Relaxed structures from a DFT study of these cases:
- N on O's site near the interface of amorphous HfO2 on amorphous InGaZn4O7
- N on O's site with added H near the interface of amorphous HfO2 on amorphous InGaZn4O7

They can include metastable forms and reference structures, such as a clean host or a free molecule. Learned potentials proposed many of the starting structures, and made any amorphous part.

A periodic cell (Ga11Hf40In11NO156Zn44, charge +3, net moment 2 μB), relaxed in r2SCAN:
263
Lattice="11 0 0 0 11 0 0 0 26.5684" pbc="T T T"
O 4.439 8.593 0.073
O 2.984 6.449 0.611
O 10.987 7.123 0.575
In 1.539 2.498 0.827
O 6.827 8.97 0.856
O 9.731 9.508 0.873
Zn 0.175 10.793 1.016
Zn 7.339 7.086 1.06
O 6.18 5.529 1.298
Zn 2.847 8.361 1.287
Zn 5.857 1.769 1.439
O 1.353 4.464 1.432
O 1.855 9.937 1.491
O 5.159 10.945 1.537
In 8.003 10.532 1.557
Zn 4.404 5.928 1.918
O 10.852 1.567 1.999
Zn 10.159 7.966 2.165
Zn 3.325 10.987 2.204
O 7.758 1.434 2.314
Zn 5.591 9.134 2.404
O 2.621 1.795 2.481
O 5.302 3.249 2.546
O 8.859 4.069 2.615
Zn 6.887 4.278 2.636
O 8.428 7.241 2.729
O 4.288 7.805 2.74
Ga 9.285 2.313 2.767
Zn 1.491 5.176 3.158
O 3.422 5.454 3.648
O 7.03 9.938 3.577
Zn 0.957 1.734 3.669
In 3.697 3.166 3.756
O 0.095 6.372 3.778
O 10.231 9.097 3.942
In 8.954 5.652 4.016
O 3.904 10.481 4.095
Zn 5.718 0.1 4.437
O 1.677 3.45 4.408
Ga 3.722 7.182 4.388
Zn 8.167 8.64 4.403
O 9.898 1.789 4.528
O 7.008 4.791 4.573
O 2.165 8.249 4.624
Ga 0.364 7.881 4.808
Zn 10.043 10.85 4.821
O 4.993 1.962 5.015
O 1.162 0.235 5.102
Ga 2.617 9.971 5.232
Zn 6.366 3.235 5.415
O 8.106 7.131 5.577
Zn 0.792 4.635 5.677
O 9.83 4.84 5.781
O 4.891 7.325 5.783
Zn 6.385 6.054 5.993
Zn 9.452 2.945 6.125
O 8.843 10.222 6.233
O 5.894 10.738 6.476
Ga 1.07 1.415 6.564
O 0.016 7.898 6.618
Zn 4.584 1.258 6.76
O 7.674 2.288 6.773
O 5.266 4.408 6.783
O 1.933 5.783 6.781
Zn 5.129 8.902 6.911
Ga 7.613 0.357 6.991
O 0.374 3.045 6.969
O 3.039 9.394 6.988
In 9.297 6.48 7.139
O 2.724 1.102 7.321
Zn 3.597 5.051 7.265
O 10.793 0.509 7.61
Zn 10.241 9.489 7.554
Zn 1.842 7.637 7.709
O 7.47 5.501 7.942
Zn 0.922 4.492 8.286
In 6.487 3.616 8.389
O 5.109 2.016 8.502
Ga 2.459 10.532 8.457
O 10.495 5.641 8.633
O 6.011 8.345 8.585
O 7.61 0.146 8.836
O 9.18 8.105 8.834
O 2.684 4.17 8.94
O 0.997 9.374 8.867
Zn 3.244 2.35 9.222
O 3.182 7.199 9.157
Ga 0.091 1.11 9.28
Zn 5.678 0.496 9.522
O 3.991 10.473 9.523
In 6.616 6.44 9.591
O 10.624 3.032 9.711
O 1.833 0.988 9.78
Zn 4.417 8.549 9.835
In 7.561 9.268 9.864
O 5.282 4.866 9.985
Ga 9.959 6.725 9.972
O 7.264 3.014 10.393
In 3.243 5.58 10.456
O 10.065 0.352 10.564
Zn 8.04 1.224 10.639
O 8.475 5.989 10.843
In 0.05 9.335 10.784
N 10.325 3.314 10.903
O 3.881 2.2 11.145
O 0.324 7.22 11.08
O 6.442 7.858 11.102
O 6.605 10.921 11.187
Zn 5.492 3.391 11.379
O 9.021 8.916 11.425
Zn 8.465 4.153 11.478
In 3.338 0.118 11.559
O 4.169 9.122 11.779
O 1.958 4.767 12.002
O 1.579 9.993 12.032
Zn 10.509 1.53 12.166
Zn 2.417 2.908 12.218
O 3.931 6.553 12.251
Zn 2.521 8.218 12.288
Zn 8.309 7.285 12.427
O 8.702 1.346 12.588
Zn 0.52 5.937 12.708
Ga 5.251 7.836 12.651
Zn 8.672 10.329 12.655
O 1.107 1.68 13.028
Zn 6.175 0.139 13.109
O 5.156 4.013 13.192
O 4.264 0.536 13.442
O 8.298 4.136 13.4
O 6.691 7.035 13.546
Zn 3.475 5.121 13.581
O 9.77 6.585 13.666
O 1.548 7.381 13.661
Zn 6.563 5.049 13.915
O 10.231 9.93 13.865
Zn 1.039 10.791 13.888
O 6.567 1.844 14.083
O 7.338 9.845 14.056
Ga 8.298 2.411 14.205
O 2.94 3.086 14.19
Zn 10.785 8.125 14.362
O 10.901 4.168 14.58
O 4.628 8.324 14.553
Hf 4.784 2.341 14.762
Hf 1.143 2.693 15.01
O 2.233 9.742 15.007
Zn 4.144 10.257 14.976
Hf 9.345 5.226 15.241
O 9.506 1.455 15.273
O 3.113 5.742 15.412
Hf 2.582 7.69 15.449
Hf 8.858 10.295 15.463
O 7.31 5.8 15.616
Hf 6.553 7.764 15.577
O 1.072 0.872 15.705
O 8.262 3.585 16.002
O 8.492 8.302 16.01
O 4.727 0.796 16.146
O 5.087 3.824 16.068
O 0.689 7.647 16.106
O 7.593 0.446 16.521
O 10.421 9.824 16.612
O 1.925 3.335 16.757
O 5.881 9.177 16.921
O 9.769 5.936 17.048
O 5.413 6.642 16.957
Hf 1.421 10.321 17.007
Hf 3.408 4.71 17.172
O 2.976 8.82 17.174
Hf 8.834 2.018 17.28
Hf 6.665 4.704 17.373
Hf 10.248 7.894 17.531
Hf 5.911 0.137 17.682
O 10.276 3.454 18.056
O 2.099 0.74 18.178
O 10.309 0.923 18.247
Hf 4.536 7.984 18.193
O 7.357 2.975 18.298
O 3.021 6.332 18.317
Hf 0.988 2.325 18.504
O 4.956 4.365 18.499
O 7.713 5.857 18.71
O 0.541 9.243 18.685
O 7.621 0.434 18.945
O 8.826 8.681 18.86
O 4.827 9.932 18.979
O 2.369 3.881 19.145
O 0.195 6.644 19.116
O 5.203 1.556 19.209
Hf 9.594 5.099 19.16
Hf 9.401 10.611 19.603
O 5.666 7.44 19.817
Hf 4.253 3.3 20.081
Hf 1.827 5.696 20.092
Hf 7.272 2.054 20.347
Hf 7.712 7.7 20.255
O 8.693 3.671 20.408
O 0.683 2.057 20.487
Hf 1.211 8.922 20.514
Hf 4.449 0.05 20.572
O 2.489 10.426 20.639
O 10.977 4.684 20.742
O 2.756 7.573 20.661
O 9.051 1.171 20.832
O 9.011 6.413 20.908
O 5.949 3.488 21.094
O 10.92 10.421 21.054
O 3.421 1.761 21.168
O 3.551 4.968 21.205
O 8.402 9.538 21.243
O 6.255 0.55 21.42
Hf 10.074 2.781 21.576
Hf 4.741 7.407 21.678
Hf 1.65 0.863 21.872
O 4.784 9.478 21.861
O 0.005 7.965 22.029
O 6.775 7.992 22.128
O 1.422 5.902 22.317
Hf 10.213 5.919 22.474
O 5.768 5.913 22.631
O 7.856 2.55 22.653
Hf 6.67 10.035 22.689
O 1.693 3.116 22.867
Hf 9.975 9.889 22.874
O 10.874 1.16 22.967
Hf 6.556 4.096 22.982
O 1.582 9.691 22.979
Hf 2.9 4.571 23.124
O 10.315 3.964 23.224
O 8.294 5.496 23.421
O 3.619 7.371 23.363
Hf 1.578 7.667 23.465
O 8.344 10.899 23.54
O 4.628 3.481 23.611
O 2.495 0.925 23.755
O 8.902 8.271 23.762
Hf 7.156 7.096 24.08
O 5.753 0.603 24.213
Hf 0.5 2.478 24.523
O 10.986 6.723 24.49
O 6.123 8.911 24.47
Hf 7.771 1.51 24.635
Hf 4.107 1.867 24.843
O 2.465 5.69 24.79
O 10.799 9.714 24.78
Zn 9.135 4.17 24.918
O 7.201 3.579 24.965
Hf 1.879 10.42 24.983
O 9.549 2.099 25.134
O 5.654 6.106 25.231
O 2.158 8.404 25.292
Hf 3.961 7.13 25.426
O 2.398 2.939 25.509
O 10.976 4.128 25.744
Hf 9.883 8.109 25.651
O 3.689 0.025 25.787
O 8.23 6.996 25.89
O 0.865 0.893 26.035
Hf 5.588 10.182 26.028
O 7.289 0.401 26.301
Zn 5.928 4.385 26.253
O 5.118 2.6 26.382
Hf 1.109 5.654 26.37

A periodic cell (Ga11Hf40In11NO156Zn44, charge +1), relaxed in r2SCAN:
263
Lattice="11 0 0 0 11 0 0 0 26.5684" pbc="T T T"
O 4.406 8.591 0.064
O 2.959 6.441 0.609
O 10.958 7.111 0.557
In 1.476 2.524 0.833
O 6.764 8.955 0.899
O 9.698 9.485 0.893
Zn 0.109 10.802 1.025
Zn 7.31 7.089 1.088
O 6.147 5.531 1.317
Zn 2.838 8.361 1.323
O 1.859 9.975 1.305
Zn 5.857 1.774 1.434
O 1.293 4.484 1.448
O 5.155 10.953 1.514
In 7.967 10.501 1.588
Zn 4.382 5.975 1.946
O 10.823 1.569 2.012
Zn 3.298 0.032 2.113
Zn 10.146 7.918 2.176
O 7.744 1.425 2.324
O 2.588 1.824 2.466
Zn 5.519 9.14 2.472
O 5.317 3.223 2.575
O 8.853 4.085 2.632
Zn 6.873 4.298 2.668
Ga 9.259 2.323 2.779
O 8.396 7.239 2.757
O 4.19 7.816 2.785
Zn 1.424 5.176 3.197
O 3.395 5.444 3.619
O 7.011 9.941 3.582
Zn 0.937 1.793 3.695
In 3.675 3.193 3.748
O 0.072 6.501 3.657
O 10.21 9.164 3.915
In 8.983 5.667 4.048
O 3.932 10.568 3.99
Zn 5.735 0.216 4.38
O 1.656 3.501 4.4
Zn 8.176 8.664 4.429
O 9.899 1.831 4.528
Ga 3.585 7.13 4.481
O 7.031 4.805 4.589
O 2.143 8.371 4.585
Ga 0.364 7.954 4.772
Zn 10.079 10.898 4.807
O 1.216 0.299 5.117
O 4.955 2.051 5.066
Ga 2.696 10.051 5.191
Zn 6.323 3.317 5.514
O 8.119 7.141 5.611
O 4.943 7.406 5.665
O 9.958 4.913 5.793
Zn 0.978 4.662 5.861
Zn 6.384 6.129 5.928
Zn 9.507 3.021 6.125
O 8.907 10.277 6.224
O 2.211 6.028 6.398
O 5.987 10.821 6.374
Ga 1.121 1.403 6.631
O 10.963 7.93 6.556
Zn 5.262 8.983 6.746
Zn 4.593 1.216 6.776
O 7.727 2.349 6.758
O 0.415 3.051 6.935
O 5.381 4.588 6.921
O 3.295 9.648 6.907
Ga 7.675 0.42 6.965
In 9.366 6.506 7.169
O 2.763 1.195 7.44
Zn 3.679 5.339 7.45
Zn 10.297 9.53 7.546
O 10.934 0.457 7.708
Zn 1.564 7.354 7.839
O 7.774 5.375 8.105
O 6.242 8.27 8.315
In 6.589 3.581 8.434
O 5.173 1.988 8.497
Ga 2.53 10.479 8.477
Zn 0.721 4.18 8.645
O 10.955 5.954 8.574
O 7.651 0.162 8.784
O 1.149 9.206 8.808
O 2.643 4.179 8.903
O 3.322 6.951 8.919
O 9.299 8.132 8.86
Zn 3.265 2.358 9.194
Ga 0.128 1.233 9.363
O 10.485 2.974 9.523
Zn 4.561 8.354 9.453
Zn 5.697 0.498 9.572
In 6.746 6.397 9.58
O 4.058 10.255 9.616
O 1.89 0.85 9.84
In 7.591 9.278 9.789
O 5.349 4.877 10.035
Ga 10.08 6.712 10.019
O 7.292 3.005 10.425
In 3.323 5.499 10.47
O 10.115 0.304 10.567
Zn 8.163 1.249 10.622
In 0.047 9.391 10.681
O 6.079 7.959 10.818
O 8.527 6.082 10.856
N 10.513 3.509 10.991
O 3.929 2.188 11.083
O 0.402 7.316 11.141
O 6.735 10.936 11.12
Zn 5.56 3.336 11.402
Zn 8.716 4.12 11.405
O 8.966 8.896 11.415
In 3.336 0.077 11.567
O 1.671 9.811 11.982
Zn 10.543 1.905 12.059
O 2.169 4.728 12.096
O 3.784 6.875 12.089
Zn 2.155 7.94 12.142
Zn 2.514 2.793 12.317
Zn 8.4 7.307 12.486
O 8.792 1.286 12.598
Ga 5.229 7.963 12.557
O 4.66 9.694 12.552
Zn 8.747 10.338 12.64
Zn 0.539 5.546 12.977
Zn 6.135 10.996 13.012
O 1.097 1.613 13.085
O 5.104 4.079 13.17
O 8.26 4.095 13.389
O 6.653 7.097 13.399
O 3.89 0.88 13.486
Zn 3.448 5.126 13.638
O 9.715 6.556 13.728
Zn 6.569 5.096 13.794
O 1.484 7.168 13.764
Zn 1.033 10.765 13.818
O 6.484 1.762 13.92
O 10.254 9.872 13.903
Ga 8.23 2.329 14.081
O 7.366 9.803 14.063
O 2.875 3.176 14.309
O 10.937 4.217 14.449
Zn 10.796 8.057 14.38
Hf 4.735 2.296 14.737
O 4.59 8.211 14.728
Zn 4.09 10.251 14.657
Hf 1.083 2.637 15.011
O 2.216 9.716 14.954
Hf 9.278 5.164 15.227
O 9.468 1.546 15.271
Hf 2.626 7.696 15.437
O 3.118 5.741 15.47
O 7.277 5.826 15.521
Hf 6.531 7.773 15.547
Hf 8.846 10.292 15.452
O 1.024 0.834 15.747
O 8.489 8.312 16.024
O 4.741 0.728 16.085
O 8.166 3.626 16.07
O 5.046 3.801 16.091
O 0.704 7.825 16.178
O 7.565 0.461 16.491
O 10.331 9.889 16.709
O 1.845 3.301 16.783
O 9.777 5.939 16.978
O 5.468 6.612 16.99
O 5.94 9.132 16.98
Hf 1.384 10.243 16.969
Hf 3.372 4.646 17.177
O 2.976 8.784 17.194
Hf 8.773 2.026 17.277
Hf 6.623 4.701 17.335
Hf 10.192 7.896 17.511
Hf 5.88 0.098 17.644
O 10.251 3.46 18.029
O 2.034 0.66 18.188
Hf 4.545 7.96 18.182
O 10.242 0.965 18.296
O 7.306 2.958 18.321
O 3.014 6.279 18.343
Hf 0.951 2.265 18.493
O 4.932 4.339 18.514
O 7.725 5.845 18.686
O 0.496 9.22 18.703
O 7.587 0.405 18.934
O 8.799 8.663 18.885
O 4.793 9.907 18.976
Hf 9.583 5.072 19.142
O 0.165 6.602 19.104
O 5.16 1.53 19.206
O 2.345 3.831 19.162
Hf 9.374 10.596 19.593
O 5.649 7.411 19.829
Hf 4.23 3.272 20.081
Hf 1.813 5.673 20.07
Hf 7.244 2.034 20.329
Hf 7.693 7.669 20.257
O 8.672 3.645 20.402
O 0.663 2.027 20.498
Hf 1.181 8.906 20.509
Hf 4.427 0.026 20.566
O 10.954 4.658 20.744
O 2.724 7.553 20.675
O 2.468 10.398 20.672
O 9.01 1.143 20.844
O 8.986 6.384 20.92
O 5.925 3.459 21.106
O 10.894 10.404 21.062
O 3.404 1.73 21.195
O 3.533 4.955 21.206
O 8.373 9.521 21.258
O 6.23 0.529 21.418
Hf 10.049 2.754 21.571
Hf 4.717 7.383 21.678
Hf 1.629 0.84 21.891
O 4.773 9.452 21.86
O 10.982 7.953 22.029
O 6.754 7.963 22.135
O 1.399 5.885 22.319
Hf 10.202 5.892 22.467
O 5.74 5.89 22.643
O 7.839 2.538 22.672
Hf 6.666 10.01 22.676
O 1.68 3.103 22.872
Hf 9.962 9.879 22.884
O 10.842 1.148 22.969
Hf 6.532 4.073 22.99
O 1.534 9.692 23.022
Hf 2.881 4.561 23.119
O 10.297 3.942 23.219
O 8.274 5.479 23.438
O 3.6 7.368 23.369
Hf 1.558 7.659 23.461
O 8.323 10.886 23.545
O 4.604 3.466 23.619
O 2.424 0.921 23.807
O 8.88 8.26 23.768
Hf 7.134 7.082 24.089
O 5.733 0.607 24.231
Hf 0.487 2.457 24.521
O 10.962 6.714 24.482
O 6.119 8.907 24.472
Hf 7.748 1.493 24.64
O 2.446 5.674 24.786
O 10.755 9.722 24.812
Hf 4.075 1.861 24.857
Zn 9.117 4.147 24.91
O 7.172 3.565 24.981
O 9.527 2.093 25.136
Hf 1.843 10.401 25.056
O 5.629 6.1 25.242
O 2.117 8.373 25.296
Hf 3.93 7.12 25.433
O 2.377 2.939 25.528
O 10.962 4.115 25.742
Hf 9.857 8.1 25.654
O 3.679 0.021 25.791
O 8.194 7.005 25.908
Hf 5.575 10.172 26.036
O 0.819 0.907 26.05
O 7.291 0.374 26.31
Zn 5.903 4.386 26.269
O 5.086 2.603 26.393
Hf 1.09 5.651 26.369

A periodic cell (Ga11Hf40In11NO156Zn44, charge +2, net moment 1 μB), relaxed in r2SCAN:
263
Lattice="11 0 0 0 11 0 0 0 26.5684" pbc="T T T"
O 4.385 8.614 0.146
O 10.946 7.113 0.55
O 2.949 6.471 0.659
In 1.476 2.505 0.845
O 6.779 8.968 0.912
O 9.715 9.494 0.866
Zn 0.157 10.779 1.05
Zn 7.343 7.109 1.114
O 6.179 5.549 1.307
Zn 5.917 1.789 1.414
Zn 2.85 8.363 1.441
O 1.288 4.466 1.472
O 1.862 9.965 1.486
O 5.176 10.977 1.53
In 7.993 10.512 1.582
O 10.87 1.56 2.03
Zn 4.431 6.019 1.956
Zn 3.33 0.054 2.146
Zn 10.165 7.93 2.166
O 7.81 1.434 2.328
O 2.636 1.857 2.472
Zn 5.544 9.14 2.5
O 5.433 3.227 2.589
O 8.93 4.121 2.657
Zn 6.957 4.358 2.653
Ga 9.315 2.355 2.767
O 8.43 7.251 2.793
O 4.241 7.805 2.867
Zn 1.489 5.172 3.207
O 3.467 5.42 3.604
O 0.131 6.503 3.65
O 7.055 9.945 3.583
Zn 1.001 1.837 3.712
In 3.749 3.212 3.716
O 10.256 9.173 3.898
O 4.003 10.599 4.007
In 9.08 5.698 4.104
Zn 5.806 0.246 4.357
O 1.736 3.521 4.441
Zn 8.217 8.665 4.439
O 9.972 1.882 4.517
O 7.124 4.877 4.584
Ga 3.621 7.065 4.57
O 2.196 8.369 4.569
Ga 0.411 7.965 4.746
Zn 10.139 10.942 4.692
O 5.041 2.071 5.036
O 1.273 0.295 5.102
Ga 2.752 10.043 5.156
Zn 6.392 3.362 5.42
O 8.271 7.184 5.696
O 5.036 7.397 5.712
Zn 1.063 4.697 5.891
O 10.066 4.967 5.869
Zn 6.531 6.176 5.971
Zn 9.579 3.074 6.089
O 8.92 10.395 6.103
O 2.389 6.109 6.234
O 6.029 10.847 6.38
Ga 1.177 1.355 6.637
O 0.099 7.943 6.556
Zn 4.677 1.288 6.747
O 7.782 2.428 6.72
Zn 5.397 8.993 6.729
Ga 7.713 0.51 6.908
O 0.478 3.008 6.929
O 5.448 4.584 6.851
O 3.327 9.517 6.872
In 9.509 6.565 7.334
Zn 10.238 9.582 7.348
O 2.853 1.152 7.407
Zn 3.775 5.353 7.362
Zn 1.997 7.687 7.497
O 0.071 0.355 7.732
O 7.782 5.461 8.125
In 6.627 3.642 8.36
O 6.408 8.344 8.369
Ga 2.675 10.475 8.44
O 5.241 2.031 8.482
O 7.714 0.278 8.73
Zn 0.701 3.892 8.678
O 10.824 5.615 8.73
O 9.449 8.402 8.745
O 2.679 4.176 8.822
O 3.532 6.959 8.768
O 1.459 9.12 8.783
Zn 3.325 2.359 9.154
Zn 4.697 8.377 9.418
Ga 0.231 0.982 9.462
Zn 5.779 0.528 9.551
O 4.213 10.264 9.571
In 6.857 6.44 9.658
In 7.764 9.352 9.747
O 2.033 0.777 9.837
O 10.681 2.673 9.87
O 5.404 4.898 10.027
In 3.373 5.561 10.302
In 10.989 8.986 10.284
Zn 8.264 1.295 10.428
O 7.317 3.028 10.364
O 10.096 10.911 10.404
Ga 10.523 5.877 10.497
O 5.972 7.852 10.883
O 4.006 2.16 11.022
O 8.69 5.945 10.996
O 0.624 7.206 11.067
O 6.885 10.934 11.075
Zn 5.524 3.341 11.322
O 8.929 8.824 11.475
In 3.34 10.927 11.488
Zn 8.238 4.168 11.571
O 1.757 4.424 11.579
N 0.399 4.527 11.71
Zn 10.684 2.599 11.845
O 1.617 9.757 11.922
O 3.663 6.605 12.192
Zn 2.086 7.912 12.214
Zn 9.393 10.59 12.245
O 9.046 1.595 12.304
Zn 2.679 2.514 12.368
Zn 8.368 7.363 12.578
Ga 5.131 7.833 12.624
O 4.68 9.646 12.559
Zn 6.362 10.72 12.926
O 0.973 1.745 12.969
O 5.179 4.016 13.147
O 3.697 0.904 13.428
O 6.609 6.984 13.405
O 8.251 4.071 13.471
Zn 0.315 5.62 13.452
Zn 3.641 5.142 13.75
Zn 1.056 10.809 13.693
O 6.518 1.605 13.785
O 1.402 7.15 13.83
Ga 8.258 2.251 13.916
Zn 6.562 5.059 13.939
O 9.623 6.611 13.933
O 10.195 9.956 13.861
O 2.882 3.292 14.179
O 7.165 9.562 14.267
Zn 10.753 8.179 14.454
Hf 4.78 2.221 14.648
Zn 4.063 10.222 14.58
O 10.847 4.212 14.73
O 4.522 8.107 14.653
O 2.184 9.672 14.897
Hf 1.116 2.664 14.963
O 9.336 1.485 15.192
Hf 8.739 10.293 15.377
Hf 9.229 5.231 15.498
O 3.043 5.726 15.48
Hf 2.586 7.696 15.514
Hf 6.507 7.826 15.546
O 1.03 0.831 15.577
O 7.25 5.854 15.614
O 4.736 0.674 15.981
O 5.004 3.741 16.008
O 8.485 8.299 16.098
O 8.137 3.675 16.169
O 0.659 7.836 16.216
O 7.503 0.439 16.495
O 10.294 9.939 16.57
O 1.843 3.268 16.746
Hf 1.337 10.303 16.91
O 5.362 6.581 16.999
O 5.851 9.108 16.975
Hf 3.336 4.62 17.18
O 9.798 6.018 17.211
O 2.916 8.817 17.221
Hf 8.695 2.006 17.257
Hf 6.549 4.67 17.386
Hf 10.128 8.035 17.537
Hf 5.824 0.083 17.654
O 10.203 3.494 18.035
O 1.962 0.736 18.089
Hf 4.484 7.918 18.221
O 10.172 0.998 18.259
O 7.219 2.874 18.326
O 2.967 6.267 18.313
Hf 0.879 2.319 18.514
O 4.861 4.258 18.5
O 7.627 5.741 18.706
O 0.316 9.443 18.666
O 7.528 0.353 18.943
O 8.718 8.687 18.903
O 4.769 9.877 18.975
O 5.075 1.488 19.194
O 2.294 3.838 19.152
Hf 9.489 5.068 19.215
O 0.309 6.929 19.332
Hf 9.368 10.607 19.587
O 5.644 7.427 19.847
Hf 4.16 3.227 20.109
Hf 1.817 5.695 20.099
Hf 7.187 1.986 20.332
Hf 7.651 7.743 20.34
O 8.624 3.622 20.386
Hf 1.065 8.778 20.399
O 0.618 2.006 20.505
O 2.756 7.575 20.63
O 2.387 10.326 20.554
Hf 4.342 10.973 20.554
O 10.928 4.686 20.714
O 8.976 1.129 20.84
O 8.957 6.409 20.909
O 5.874 3.42 21.1
O 10.871 10.354 21.069
O 3.321 1.675 21.185
O 3.53 4.968 21.187
O 8.347 9.529 21.275
O 6.156 0.516 21.416
Hf 10.006 2.737 21.587
Hf 4.677 7.399 21.691
Hf 1.572 0.72 21.851
O 4.686 9.461 21.905
O 10.936 7.989 22.068
O 6.694 8.015 22.186
O 1.385 5.941 22.308
Hf 10.191 5.913 22.478
O 5.731 5.892 22.627
O 7.831 2.536 22.657
Hf 6.555 10.067 22.757
O 10.822 1.162 22.944
O 1.702 3.24 22.944
Hf 9.876 9.875 22.868
Hf 6.524 4.077 22.972
O 1.625 9.721 23.001
Hf 2.923 4.666 23.147
O 10.28 3.958 23.198
O 8.259 5.502 23.425
O 3.555 7.288 23.369
Hf 1.524 7.708 23.472
O 4.606 3.483 23.624
O 8.269 10.897 23.56
O 2.359 0.989 23.784
O 8.823 8.276 23.788
Hf 7.095 7.083 24.11
O 5.715 0.584 24.221
Hf 0.525 2.47 24.499
O 10.938 6.72 24.471
O 6.031 8.888 24.522
Hf 7.745 1.518 24.662
O 10.774 9.68 24.744
Hf 4.052 1.888 24.856
Zn 9.128 4.155 24.903
O 2.437 5.684 24.854
O 7.176 3.589 24.963
Hf 1.838 10.431 25.009
O 9.533 2.099 25.105
O 5.585 6.11 25.249
O 2.136 8.412 25.29
Hf 3.901 7.163 25.477
O 2.39 2.922 25.577
Hf 9.84 8.099 25.647
O 10.972 4.109 25.735
O 3.657 0.034 25.777
O 8.181 6.995 25.913
O 0.811 0.885 26.05
Hf 5.548 10.183 26.079
O 7.271 0.404 26.324
Zn 5.899 4.403 26.262
O 5.111 2.602 26.373
Hf 1.084 5.638 26.41
